Relaxed point defects in Sr4As2O (I4/mmm)

Each is one defect in a periodic cell, named by the atoms that it adds and removes. Nearby atoms may have rearranged, and its site needn't be the most stable one. Unless it was free, the lattice is the bulk crystal's, which may come from another functional.

One interstitial Sr atom (As16O8Sr33, charge +1, atomic moments summing to 0.3 μB), relaxed in r2SCAN:
57
Lattice="-9.6943 0 0 0 -9.6943 0 -4.8472 -4.8472 16.3555" pbc="T T T"
Sr -9.688 -7.263 0.003
Sr -4.847 -7.263 0.018
O -2.421 -7.306 0.038
Sr -9.69 -2.429 0.019
Sr -4.849 -2.424 -0.001
O -2.421 -2.386 0.04
O -7.267 -7.26 0.07
Sr -7.267 -4.845 0.061
Sr -2.423 -4.845 0.115
O -7.27 -2.43 0.067
As -9.645 -9.695 2.183
As -4.893 -9.69 2.184
As -9.681 -4.865 2.29
As -4.853 -4.824 2.289
Sr -2.398 -7.781 2.702
Sr -2.445 -1.912 2.702
Sr -7.279 -7.296 2.817
Sr -7.258 -2.397 2.815
Sr -2.424 -4.846 4.087
Sr -9.668 -9.688 5.36
Sr -4.871 -9.703 5.356
Sr -9.181 -4.867 5.47
Sr -5.357 -4.825 5.47
As -2.407 -7.28 5.884
As -2.445 -2.413 5.885
As -7.267 -7.316 5.992
As -7.272 -2.375 5.991
O -9.701 -9.697 8.094
O -4.837 -9.694 8.115
Sr -2.422 -9.696 8.114
O -9.656 -4.849 8.131
O -4.88 -4.848 8.149
Sr -2.42 -4.85 8.06
Sr -7.269 -9.695 8.197
Sr -9.697 -7.276 8.17
Sr -4.839 -7.274 8.158
Sr -9.699 -2.423 8.159
Sr -4.841 -2.421 8.172
Sr -7.269 -4.849 8.499
As -12.112 -12.121 10.38
As -7.276 -12.07 10.418
As -12.113 -7.271 10.38
As -7.264 -7.323 10.419
Sr -9.72 -9.7 11.019
Sr -4.817 -9.691 11.012
Sr -9.805 -4.846 11.048
Sr -4.729 -4.849 11.042
Sr -12.111 -12.09 13.514
Sr -7.271 -12.003 13.482
Sr -7.262 -7.383 13.481
Sr -12.126 -7.299 13.514
As -4.849 -9.691 14.15
As -4.797 -4.852 14.11
As -9.744 -4.837 14.112
As -9.691 -9.694 14.152
Sr -7.268 -4.846 16.031
Sr -12.119 -4.845 16.332

O in place of one As atom (As15O9Sr32, charge +1), relaxed in r2SCAN:
56
Lattice="-9.6943 0 0 0 -9.6943 0 -4.8472 -4.8472 16.3555" pbc="T T T"
Sr -7.394 -9.692 0.173
Sr -2.3 -9.691 0.176
Sr -9.695 -7.394 0.176
Sr -9.694 -2.294 0.173
O -7.261 -7.257 0.28
O -2.435 -7.257 0.28
O -7.261 -2.431 0.281
O -2.434 -2.431 0.28
O -9.694 -9.692 1.197
As -4.848 -9.691 2.261
As -9.695 -4.844 2.26
As -4.848 -4.844 2.256
Sr -7.051 -7.054 2.826
Sr -2.644 -7.049 2.837
Sr -7.053 -2.638 2.837
Sr -2.638 -2.639 2.825
Sr -4.847 -9.696 5.34
Sr -9.694 -4.849 5.339
Sr -9.698 -9.689 5.434
Sr -4.85 -4.842 5.441
As -7.283 -7.279 5.933
As -2.412 -7.28 5.936
As -7.28 -2.416 5.936
As -2.415 -2.413 5.935
O -9.696 -9.693 7.91
O -4.848 -9.693 8.145
O -4.847 -4.846 8.111
Sr -9.696 -12.115 8.172
Sr -4.848 -12.105 8.165
Sr -7.274 -9.694 8.173
Sr -2.422 -9.693 8.177
Sr -9.695 -7.272 8.179
Sr -4.85 -7.282 8.159
Sr -12.107 -4.847 8.16
O -9.695 -4.846 8.164
Sr -7.283 -4.847 8.163
As -12.108 -12.107 10.379
As -7.279 -12.109 10.379
As -12.111 -7.28 10.379
As -7.278 -7.282 10.38
Sr -4.845 -4.848 10.936
Sr -4.849 -9.69 10.999
Sr -9.695 -4.843 10.995
Sr -9.692 -9.696 11.113
Sr -12.193 -12.186 13.458
Sr -7.201 -12.185 13.457
Sr -12.186 -7.2 13.456
Sr -7.202 -7.193 13.456
As -4.847 -4.843 14.047
As -4.847 -9.69 14.134
As -9.692 -4.842 14.133
As -9.697 -9.688 14.176
Sr -9.694 -12.175 16.284
Sr -12.181 -9.691 16.286
Sr -7.209 -9.692 16.283
Sr -9.696 -7.207 16.287

O in place of one Sr atom (As16O9Sr31, charge -2), relaxed in r2SCAN:
56
Lattice="-9.6943 0 0 0 -9.6943 0 -4.8472 -4.8472 16.3555" pbc="T T T"
O -2.447 -7.265 0.047
O -7.242 -7.257 0.052
Sr -4.845 -7.296 0.066
As -4.815 -4.756 2.144
As -9.681 -9.97 2.244
As -4.824 -9.775 2.16
As -9.67 -4.381 2.275
Sr -2.108 -7.355 2.633
Sr -7.65 -7.28 2.623
Sr -7.153 -2.381 2.81
Sr -2.529 -2.37 2.834
O -9.754 -6.145 3.031
Sr -4.862 -9.598 5.204
Sr -9.722 -5.006 5.238
Sr -4.846 -4.986 5.178
Sr -9.68 -9.802 5.332
As -7.225 -7.325 5.879
As -2.488 -7.334 5.891
As -7.214 -2.456 5.932
As -2.475 -2.467 5.935
O -9.694 -9.752 7.96
O -9.698 -4.903 7.962
Sr -7.271 -9.741 8.141
Sr -2.427 -9.741 8.132
Sr -4.852 -7.311 8.147
Sr -7.277 -4.892 8.099
Sr -2.424 -4.895 8.113
Sr -9.699 -2.486 8.102
Sr -4.849 -2.461 8.1
Sr -9.698 -7.32 8.152
O -4.85 -9.73 8.286
O -4.851 -4.888 8.268
As -12.074 -7.312 10.324
As -7.326 -7.309 10.32
As -12.079 -12.158 10.378
As -7.312 -12.157 10.384
Sr -4.844 -9.708 10.93
Sr -4.851 -4.883 10.916
Sr -9.697 -9.806 11.08
Sr -9.692 -4.806 11.055
Sr -12.095 -7.267 13.489
Sr -7.29 -7.282 13.486
Sr -12.302 -12.13 13.638
Sr -7.091 -12.12 13.641
As -4.841 -9.64 13.996
As -4.839 -4.939 13.969
As -9.681 -9.733 14.107
As -9.698 -4.802 14.113
O -12.119 -7.26 16.101
O -7.254 -7.26 16.08
Sr -4.842 -7.28 16.173
Sr -9.683 -7.237 16.246
Sr -12.335 -14.459 16.297
Sr -7.037 -14.464 16.278
Sr -7.122 -9.753 16.285
Sr -12.235 -9.747 16.256

O in place of one Sr atom (As16O9Sr31, charge -4), relaxed in r2SCAN:
56
Lattice="-9.6943 0 0 0 -9.6943 0 -4.8472 -4.8472 16.3555" pbc="T T T"
Sr -2.449 -4.881 0.006
Sr -4.831 -7.232 0.125
Sr -0.058 -7.248 0.081
Sr -2.452 -9.635 0.184
As -9.503 -9.771 1.981
As -5.017 -4.696 2.118
As -4.988 -9.793 2.179
As -9.622 -4.714 2.16
Sr -2.594 -2.615 2.732
Sr -7.315 -7.284 2.827
Sr -7.336 -2.346 2.928
Sr -10.694 -9.323 4.709
Sr -4.866 -4.868 5.22
Sr -4.892 -9.561 5.329
Sr -9.79 -4.889 5.318
As -2.608 -2.394 5.813
As -7.16 -7.052 5.865
As -7.104 -2.546 5.929
As -2.647 -7.083 6.008
O -9.627 -9.609 6.589
Sr -9.754 -11.794 7.775
Sr -7.544 -9.635 7.855
O -9.752 -4.78 7.947
Sr -9.749 -7.443 7.956
Sr -4.907 -12.052 8.121
Sr -7.343 -4.769 8.134
O -4.926 -9.632 8.196
Sr -4.923 -7.205 8.194
Sr -2.459 -4.775 8.16
Sr -12.034 -9.614 8.264
O -4.897 -4.776 8.366
O -9.776 -9.65 9.059
As -12.211 -12.104 10.402
As -7.296 -12.102 10.37
As -7.318 -7.175 10.408
As -12.206 -7.123 10.364
Sr -5.015 -9.683 10.865
Sr -9.752 -4.772 10.874
Sr -4.869 -4.775 10.915
Sr -9.456 -9.748 11.218
Sr -12.186 -7.293 13.429
Sr -7.268 -12.216 13.531
Sr -12.159 -12.044 13.508
Sr -7.266 -7.127 13.505
As -4.907 -9.674 14.054
As -9.678 -4.812 14.053
As -4.913 -4.813 14.086
As -9.727 -9.707 14.245
O -12.157 -7.247 15.945
O -7.293 -12.12 15.992
O -12.14 -12.091 16.237
Sr -9.753 -7.248 16.242
Sr -12.114 -4.835 16.186
Sr -12.161 -9.65 16.305
O -7.311 -7.251 16.348
Sr -4.865 -7.248 16.268

O in place of one Sr atom (As16O9Sr31, charge -3, atomic moments summing to 0.5 μB), relaxed in r2SCAN:
56
Lattice="-9.6943 0 0 0 -9.6943 0 -4.8472 -4.8472 16.3555" pbc="T T T"
O -7.244 -7.273 0.01
Sr -4.847 -7.27 0.04
O -2.449 -7.272 0.019
As -4.841 -4.767 2.141
As -9.689 -10.222 2.172
As -4.845 -9.772 2.154
As -9.693 -4.321 2.154
Sr -7.61 -7.29 2.636
Sr -2.093 -7.293 2.637
Sr -7.195 -2.424 2.843
Sr -2.494 -2.421 2.844
O -9.697 -7.289 3.696
Sr -9.7 -5.343 5.047
Sr -9.693 -9.216 5.11
Sr -4.846 -9.608 5.227
Sr -4.852 -4.933 5.199
As -7.15 -2.437 5.925
As -2.551 -2.439 5.925
As -7.127 -7.253 5.966
As -2.572 -7.258 5.965
Sr -9.697 -2.421 7.842
O -9.695 -9.686 8.113
Sr -7.276 -9.704 8.099
Sr -2.42 -9.704 8.105
Sr -7.275 -4.833 8.12
Sr -2.421 -4.835 8.114
Sr -4.848 -7.267 8.209
Sr -4.847 -2.423 8.153
O -4.849 -9.695 8.283
Sr -9.693 -7.264 8.323
O -9.695 -4.832 8.287
O -4.847 -4.841 8.354
As -12.108 -7.284 10.336
As -7.28 -7.288 10.337
As -12.095 -12.098 10.371
As -7.293 -12.102 10.373
Sr -4.854 -9.674 10.917
Sr -4.84 -4.865 10.923
Sr -9.688 -9.881 10.983
Sr -9.698 -4.639 10.951
Sr -12.013 -7.276 13.455
Sr -7.376 -7.261 13.458
Sr -12.311 -12.112 13.618
Sr -7.079 -12.119 13.616
As -4.849 -9.662 13.969
As -4.845 -4.876 13.975
As -9.687 -9.738 14.081
As -9.7 -4.799 14.081
O -12.104 -7.273 15.997
O -7.281 -7.268 16.001
Sr -4.845 -7.272 16.025
Sr -12.3 -14.486 16.262
Sr -7.081 -14.484 16.27
Sr -12.304 -9.753 16.273
Sr -7.086 -9.753 16.27
Sr -9.693 -7.269 16.26

As in place of one O atom (As17O7Sr32, charge -1), loosely relaxed in r2SCAN:
56
Lattice="-9.6943 0 0 0 -9.6943 0 -4.8472 -4.8472 16.3555" pbc="T T T"
Sr -4.842 -7.271 0.041
O -2.425 -7.279 0.007
O -7.267 -2.429 0.006
O -2.426 -2.425 0.018
Sr -7.272 -9.7 0.142
Sr -2.422 -4.852 0.109
Sr -9.698 -2.415 0.071
As -9.641 -4.861 2.126
As -9.742 -9.678 2.18
As -4.823 -9.707 2.195
As -4.86 -4.829 2.169
Sr -7.303 -7.125 2.763
Sr -7.165 -2.586 2.782
Sr -2.549 -2.282 2.802
Sr -2.402 -7.416 2.855
Sr -9.789 -4.705 5.123
Sr -9.509 -9.892 5.255
Sr -5.212 -9.671 5.311
Sr -4.732 -4.87 5.306
As -7.136 -7.044 5.746
As -2.368 -7.031 5.883
As -7.252 -2.495 5.871
As -2.415 -2.499 5.853
O -4.928 -9.689 7.721
Sr -9.344 -7.02 7.769
Sr -2.636 -9.32 7.938
Sr -4.604 -2.437 8.048
Sr -5.123 -7.239 8.142
As -9.642 -9.669 8.184
O -4.832 -4.844 8.17
Sr -7.234 -4.575 8.152
Sr -10.065 -2.636 8.228
Sr -12.13 -5.122 8.404
O -9.661 -4.888 8.646
Sr -7.028 -9.981 8.719
As -12.25 -12.142 10.479
As -12.351 -7.341 10.51
As -7.193 -7.258 10.468
As -7.123 -12.307 10.569
Sr -9.993 -9.54 11.085
Sr -9.463 -4.99 11.056
Sr -4.917 -4.849 11.063
Sr -4.641 -9.788 11.229
Sr -12.043 -12.315 13.54
Sr -7.194 -7.403 13.53
Sr -7.327 -12.019 13.56
Sr -12.198 -7.097 13.57
As -9.651 -9.72 14.164
As -4.894 -9.684 14.217
As -9.731 -4.859 14.173
As -4.808 -4.869 14.186
Sr -12.112 -9.701 16.197
Sr -4.849 -12.135 16.308
Sr -9.69 -7.284 16.272
Sr -7.27 -4.853 16.251
O -12.113 -12.125 16.351

As in place of one Sr atom (As17O8Sr31, charge +1), relaxed in r2SCAN:
56
Lattice="-9.6943 0 0 0 -9.6943 0 -4.8472 -4.8472 16.3555" pbc="T T T"
Sr -7.234 -9.656 -0.001
Sr -7.237 -4.786 0.048
Sr -9.699 -7.156 0.084
Sr -2.467 -4.784 0.055
Sr -4.849 -2.383 0.206
O -7.311 -2.354 0.284
O -2.387 -2.353 0.296
As -4.854 -9.585 2.237
As -4.86 -4.895 2.221
As -9.697 -4.76 2.21
As -9.706 -9.368 2.548
Sr -7.155 -7.232 2.803
Sr -2.535 -7.236 2.8
Sr -7.446 -2.365 2.88
Sr -2.231 -2.346 2.876
As -9.708 -8.841 5.094
Sr -4.871 -10.049 5.311
Sr -9.689 -4.945 5.269
Sr -4.849 -4.659 5.308
As -7.617 -7.416 5.835
As -2.057 -7.393 5.85
As -2.509 -2.619 5.938
As -7.178 -2.62 5.961
O -4.837 -5 7.839
O -4.841 -9.781 7.867
Sr -9.692 -2.429 7.878
Sr -12.039 -9.81 7.994
Sr -7.338 -9.813 8.022
Sr -4.844 -7.38 8.151
Sr -12.107 -4.893 8.194
Sr -7.265 -4.887 8.194
Sr -4.839 -2.516 8.241
O -9.687 -4.86 8.325
Sr -9.684 -7.353 8.399
O -9.691 -9.787 8.595
As -12.234 -7.339 10.328
As -7.136 -7.331 10.331
As -12.167 -12.198 10.414
As -7.213 -12.196 10.411
Sr -9.688 -4.638 10.94
Sr -9.706 -9.98 10.981
Sr -4.84 -9.704 11.019
Sr -4.839 -4.95 11.145
Sr -11.945 -7.293 13.386
Sr -7.44 -7.298 13.383
Sr -12.213 -12.085 13.56
Sr -7.181 -12.078 13.551
As -4.856 -9.659 14.13
As -9.696 -9.595 14.144
As -9.7 -4.884 14.129
As -4.858 -4.802 14.257
Sr -4.849 -7.321 16.212
Sr -7.319 -14.503 16.348
O -12.128 -12.074 16.308
Sr -9.698 -12.064 16.273
O -7.27 -12.073 16.333

As in place of one Sr atom (As17O8Sr31, charge -1), loosely relaxed in r2SCAN:
56
Lattice="-9.6943 0 0 0 -9.6943 0 -4.8472 -4.8472 16.3555" pbc="T T T"
Sr -7.268 -4.833 0.008
Sr -4.853 -7.269 0.055
Sr -2.444 -4.835 0.076
Sr -4.852 -2.425 0.14
O -2.421 -7.268 0.181
O -2.418 -2.41 0.182
As -9.651 -9.702 2.139
As -4.898 -9.685 2.248
As -4.918 -4.877 2.204
As -9.659 -4.779 2.188
Sr -2.275 -7.348 2.828
Sr -7.42 -7.295 2.889
Sr -2.224 -2.295 2.854
Sr -7.471 -2.331 2.968
As -9.688 -8.252 5.107
Sr -4.863 -9.96 5.348
Sr -9.733 -4.928 5.284
Sr -4.838 -4.769 5.264
As -7.328 -7.219 5.983
As -2.377 -7.194 5.98
As -7.139 -2.63 5.995
As -2.54 -2.63 5.95
Sr -12 -9.757 7.881
Sr -7.352 -9.759 7.966
O -4.825 -9.753 7.954
Sr -9.678 -2.43 7.953
Sr -4.834 -7.352 8.219
Sr -12.116 -4.878 8.24
Sr -7.261 -4.888 8.221
Sr -9.691 -7.348 8.342
O -9.691 -4.869 8.329
Sr -4.839 -2.479 8.271
O -4.841 -4.939 8.365
O -9.69 -9.779 8.599
As -7.271 -12.151 10.393
As -12.114 -12.15 10.403
As -12.161 -7.357 10.4
As -7.208 -7.355 10.381
Sr -9.735 -9.873 10.991
Sr -4.808 -9.711 10.996
Sr -4.849 -4.944 11.01
Sr -9.686 -4.744 10.957
Sr -7.358 -7.329 13.437
Sr -7.259 -12.101 13.469
Sr -12.003 -7.286 13.523
Sr -12.127 -12.138 13.555
As -4.913 -9.71 14.111
As -9.668 -4.854 14.127
As -4.893 -4.825 14.126
As -9.651 -9.694 14.163
O -12.11 -7.262 16.126
O -12.126 -12.112 16.194
Sr -4.845 -7.277 16.233
Sr -4.855 -12.103 16.288
Sr -12.119 -4.847 16.337
Sr -7.282 -4.843 16.319

As in place of one Sr atom (As17O8Sr31, charge -3), loosely relaxed in r2SCAN:
56
Lattice="-9.6943 0 0 0 -9.6943 0 -4.8472 -4.8472 16.3555" pbc="T T T"
Sr -4.845 -7.253 0.16
Sr -7.251 -4.847 0.161
Sr -2.447 -4.848 0.164
Sr -4.847 -2.452 0.166
As -9.687 -9.692 1.736
As -4.845 -4.856 2.2
As -4.848 -9.697 2.283
As -9.699 -4.846 2.286
Sr -7.567 -7.569 3.143
Sr -2.12 -7.57 3.174
Sr -7.572 -2.121 3.176
Sr -2.121 -2.126 3.155
As -9.695 -9.695 4.184
Sr -4.844 -4.842 5.228
Sr -9.692 -4.848 5.45
Sr -4.842 -9.702 5.455
As -7.088 -7.084 6.088
As -2.61 -7.084 6.1
As -7.09 -2.613 6.096
As -2.605 -2.607 6.083
Sr -12.066 -9.695 8.009
Sr -7.321 -9.694 8.014
Sr -9.695 -7.323 8.019
Sr -9.695 -2.374 8.009
O -4.848 -9.695 8.205
O -9.695 -4.847 8.206
Sr -4.845 -12.15 8.305
Sr -4.845 -7.241 8.313
Sr -12.151 -4.846 8.304
Sr -7.241 -4.846 8.314
O -9.694 -9.696 8.476
O -4.848 -4.849 8.668
As -12.079 -12.079 10.427
As -7.319 -12.077 10.422
As -12.08 -7.317 10.421
As -7.306 -7.308 10.424
Sr -9.692 -9.691 10.93
Sr -4.846 -9.69 10.968
Sr -9.692 -4.85 10.963
Sr -4.849 -4.848 11.104
Sr -12.013 -12.011 13.532
Sr -7.375 -12.015 13.527
Sr -12.017 -7.374 13.528
Sr -7.376 -7.377 13.524
As -4.853 -9.701 14.075
As -9.695 -4.852 14.077
As -4.848 -4.856 14.147
As -9.696 -9.7 14.152
O -12.093 -12.096 16.076
O -7.292 -12.095 16.06
O -12.091 -7.295 16.063
O -7.291 -7.293 16.078
Sr -4.846 -12.062 16.157
Sr -4.844 -7.332 16.16
Sr -12.059 -4.849 16.154
Sr -7.326 -4.846 16.161

As in place of one Sr atom (As17O8Sr31, charge -5), relaxed in r2SCAN:
56
Lattice="-9.6943 0 0 0 -9.6943 0 -4.8472 -4.8472 16.3555" pbc="T T T"
Sr -4.846 -7.269 0.188
Sr -7.258 -4.851 0.19
Sr -2.434 -4.851 0.181
Sr -4.846 -2.443 0.185
As -9.697 -9.686 1.672
As -4.837 -4.867 2.141
As -4.853 -9.706 2.305
As -9.695 -4.862 2.305
Sr -7.755 -7.704 3.287
Sr -1.934 -7.708 3.309
Sr -7.751 -1.891 3.348
Sr -1.962 -1.908 3.318
As -9.705 -9.628 5.113
Sr -4.851 -4.845 5.16
Sr -4.844 -9.582 5.457
Sr -9.697 -4.826 5.464
As -6.976 -7.01 6.088
As -2.714 -7.01 6.086
As -7.031 -2.711 6.096
As -2.659 -2.72 6.09
Sr -11.972 -9.707 7.79
Sr -7.41 -9.71 7.792
Sr -9.691 -7.422 7.778
Sr -9.693 -12.016 7.888
O -4.844 -9.698 8.058
O -9.693 -4.872 8.092
Sr -4.845 -7.255 8.327
Sr -12.144 -4.87 8.297
Sr -7.242 -4.87 8.297
Sr -4.843 -2.452 8.258
O -9.689 -9.707 8.636
O -4.847 -4.85 8.67
As -12.086 -12.094 10.41
As -7.303 -12.09 10.398
As -12.07 -7.326 10.403
As -7.309 -7.319 10.412
Sr -4.848 -9.721 10.911
Sr -9.697 -4.895 10.913
Sr -9.692 -9.672 10.954
Sr -4.839 -4.807 11.065
Sr -11.996 -12.009 13.513
Sr -7.39 -12.024 13.509
Sr -12.037 -7.379 13.509
Sr -7.354 -7.371 13.513
As -4.844 -9.694 14.048
As -9.693 -4.851 14.047
As -4.86 -4.867 14.045
As -9.695 -9.698 14.162
O -12.093 -12.099 16.03
O -7.295 -12.098 16.021
O -12.094 -7.3 16.022
O -7.292 -7.298 16.031
Sr -4.848 -12.11 16.15
Sr -4.848 -7.291 16.189
Sr -12.106 -4.853 16.169
Sr -7.287 -4.851 16.175

As in place of one Sr atom (As17O8Sr31, charge -2, atomic moments summing to 0.5 μB), loosely relaxed in r2SCAN:
56
Lattice="-9.6943 0 0 0 -9.6943 0 -4.8472 -4.8472 16.3555" pbc="T T T"
O -2.424 -7.293 0.021
Sr -2.427 -4.864 0.022
Sr -4.842 -2.448 0.037
Sr -4.867 -7.291 0.13
Sr -7.246 -4.884 0.07
As -9.695 -9.788 2.059
As -4.881 -9.754 2.237
As -9.67 -4.831 2.206
As -4.819 -4.808 2.165
Sr -2.304 -7.328 2.811
Sr -2.29 -2.319 2.922
Sr -7.41 -2.321 2.966
Sr -7.714 -7.512 3.113
Sr -4.895 -4.794 5.189
As -10.28 -8.072 5.335
Sr -4.901 -9.723 5.363
Sr -9.702 -4.91 5.377
As -2.835 -7.126 5.912
As -6.994 -7.175 6.048
As -7.115 -2.568 5.997
As -2.519 -2.642 5.962
Sr -11.959 -9.651 7.826
Sr -7.293 -9.764 8.033
Sr -9.692 -2.416 8.005
O -4.789 -9.738 8.141
O -9.667 -4.891 8.177
Sr -7.207 -4.835 8.217
Sr -4.754 -2.461 8.215
Sr -9.556 -7.353 8.254
Sr -12.108 -4.893 8.252
Sr -4.855 -7.309 8.356
O -4.807 -4.878 8.536
O -9.651 -9.768 8.586
As -12.054 -12.159 10.402
As -7.245 -12.142 10.401
As -12.051 -7.339 10.378
As -7.234 -7.314 10.425
Sr -4.761 -9.772 10.946
Sr -9.703 -9.797 10.979
Sr -9.653 -4.829 10.975
Sr -4.833 -4.84 11.031
Sr -12.039 -12.118 13.54
Sr -7.32 -12.108 13.503
Sr -12.05 -7.348 13.509
Sr -7.294 -7.34 13.503
As -4.856 -9.744 14.089
As -4.864 -4.87 14.117
As -9.669 -4.846 14.107
As -9.664 -9.74 14.16
O -12.115 -12.144 16.118
O -12.102 -7.311 16.106
Sr -4.836 -12.15 16.243
O -7.263 -7.294 16.22
Sr -4.833 -7.31 16.244
Sr -12.108 -4.877 16.283
Sr -7.271 -4.874 16.288

As in place of one Sr atom (As17O8Sr31, charge -4, atomic moments summing to 0.2 μB), relaxed in r2SCAN:
56
Lattice="-9.6943 0 0 0 -9.6943 0 -4.8472 -4.8472 16.3555" pbc="T T T"
Sr -4.844 -7.253 0.172
Sr -7.248 -4.848 0.179
Sr -2.441 -4.848 0.173
Sr -4.846 -2.446 0.176
As -9.698 -9.691 1.748
As -4.837 -4.854 2.188
As -4.848 -9.695 2.26
As -9.693 -4.845 2.259
Sr -7.599 -7.589 3.163
Sr -2.107 -7.587 3.174
Sr -7.6 -2.093 3.182
Sr -2.104 -2.094 3.171
As -9.699 -9.684 4.19
Sr -4.847 -4.844 5.226
Sr -4.851 -9.686 5.399
Sr -9.705 -4.843 5.398
As -7.068 -7.074 6.104
As -2.624 -7.073 6.107
As -7.074 -2.624 6.11
As -2.623 -2.627 6.098
Sr -7.316 -9.696 7.983
Sr -2.376 -9.697 7.971
Sr -9.695 -7.319 7.973
Sr -9.695 -2.379 7.981
O -4.846 -9.696 8.215
O -9.694 -4.85 8.219
Sr -4.843 -12.149 8.299
Sr -4.845 -7.244 8.301
Sr -12.147 -4.847 8.303
Sr -7.241 -4.85 8.297
O -9.695 -9.694 8.456
O -4.848 -4.85 8.675
As -12.08 -12.074 10.434
As -7.318 -12.077 10.425
As -12.077 -7.318 10.432
As -7.313 -7.31 10.43
Sr -9.695 -9.696 10.918
Sr -4.836 -9.698 10.95
Sr -9.69 -4.855 10.951
Sr -4.842 -4.851 11.103
Sr -12.004 -12.012 13.535
Sr -7.376 -12.014 13.534
Sr -12.007 -7.382 13.535
Sr -7.375 -7.382 13.536
As -9.693 -9.702 14.147
As -4.846 -9.699 14.076
As -9.696 -4.854 14.075
As -4.846 -4.854 14.165
O -12.093 -12.096 16.073
O -7.292 -12.095 16.066
O -12.091 -7.297 16.067
O -7.292 -7.295 16.072
Sr -4.846 -12.059 16.194
Sr -4.845 -7.332 16.199
Sr -12.058 -4.85 16.198
Sr -7.331 -4.848 16.194

As in place of one Sr atom (As17O8Sr31, charge -6, atomic moments summing to 0.3 μB), relaxed in r2SCAN:
56
Lattice="-9.6943 0 0 0 -9.6943 0 -4.8472 -4.8472 16.3555" pbc="T T T"
Sr -2.376 -4.912 0.136
Sr -4.788 -7.362 0.166
Sr -7.183 -4.921 0.237
Sr -4.772 -2.51 0.201
As -9.644 -9.691 1.659
As -4.72 -5.017 2.14
As -4.607 -9.765 2.215
As -9.674 -4.986 2.268
Sr -2.039 -7.515 3.195
Sr -7.871 -7.661 3.379
Sr -1.976 -1.686 3.408
Sr -7.731 -1.576 3.564
As -9.951 -9.332 5.108
Sr -4.918 -4.778 5.157
Sr -4.827 -9.225 5.319
Sr -9.744 -4.802 5.425
As -7.042 -6.866 6.118
As -2.775 -6.863 6.077
As -7.268 -2.843 6.148
As -2.59 -2.771 6.103
Sr -7.544 -9.695 7.404
Sr -2.261 -9.698 7.574
O -4.893 -9.66 7.82
Sr -9.752 -7.376 7.846
Sr -4.915 -12.074 8.132
Sr -9.732 -12.124 8.212
Sr -4.898 -7.264 8.34
Sr -2.516 -4.864 8.341
O -9.745 -4.922 8.384
Sr -7.276 -4.884 8.401
O -9.704 -9.736 8.568
O -4.89 -4.81 8.694
As -12.175 -12.064 10.425
As -7.268 -12.053 10.431
As -12.101 -7.373 10.413
As -7.328 -7.352 10.442
Sr -4.846 -9.766 10.913
Sr -9.667 -9.617 10.9
Sr -9.736 -5.107 10.938
Sr -4.854 -4.669 11.07
Sr -11.911 -12.046 13.506
Sr -7.435 -12.044 13.495
Sr -12.085 -7.423 13.54
Sr -7.235 -7.416 13.521
As -9.653 -9.742 14.137
As -4.793 -9.736 14.057
As -4.75 -5.001 14.054
As -9.645 -4.902 14.065
O -12.037 -12.156 15.992
O -7.238 -12.154 15.97
O -7.221 -7.361 16.008
Sr -4.789 -12.171 16.107
O -12.033 -7.367 16.055
Sr -7.202 -4.913 16.145
Sr -12.038 -4.915 16.206
Sr -14.476 -7.379 16.332

Sr in place of one O atom (As16O7Sr33, charge +2), relaxed in r2SCAN:
56
Lattice="-9.6943 0 0 0 -9.6943 0 -4.8472 -4.8472 16.3555" pbc="T T T"
Sr -7.269 -4.892 0.047
Sr -2.439 -4.891 0.024
Sr -9.695 -7.302 0.146
O -2.46 -7.315 0.126
Sr -7.297 -0.053 0.078
Sr -2.406 -0.052 0.081
O -7.241 -7.318 0.183
Sr -9.697 -2.492 0.171
O -7.278 -2.474 0.242
O -2.427 -2.474 0.168
As -4.837 -9.76 2.259
As -9.704 -9.733 2.32
As -4.85 -4.859 2.26
As -9.719 -4.93 2.394
Sr -6.798 -7.296 2.725
Sr -2.89 -7.283 2.719
Sr -7.132 -2.509 2.841
Sr -2.563 -2.526 2.836
Sr -9.696 -7.384 4.224
Sr -9.697 -10.421 5.338
Sr -4.846 -9.767 5.418
Sr -4.843 -4.855 5.453
Sr -9.709 -4.434 5.575
As -7.229 -7.293 5.948
As -2.475 -7.271 5.945
As -7.24 -2.49 6.034
As -2.47 -2.478 6.023
O -4.85 -9.726 8.122
Sr -7.261 -9.714 8.188
Sr -2.437 -9.723 8.191
Sr -9.72 -7.282 8.16
Sr -4.838 -7.303 8.222
Sr -7.26 -4.905 8.242
O -4.851 -4.886 8.163
O -9.698 -4.849 8.158
Sr -12.135 -4.87 8.255
Sr -4.859 -2.462 8.259
Sr -9.669 -12.173 8.586
As -12.11 -7.31 10.427
As -7.287 -7.312 10.435
As -12.168 -12.144 10.457
As -7.212 -12.149 10.475
Sr -4.856 -9.734 11.079
Sr -9.696 -5.018 11.128
Sr -4.857 -4.886 11.074
Sr -9.684 -9.606 11.233
Sr -12.213 -12.175 13.509
Sr -7.18 -12.185 13.536
Sr -12.197 -7.303 13.536
Sr -7.197 -7.286 13.564
As -9.719 -9.7 14.227
As -4.847 -9.735 14.221
As -9.708 -4.932 14.179
As -4.845 -4.897 14.217
Sr -9.702 -12.185 16.116
Sr -9.702 -7.3 16.334
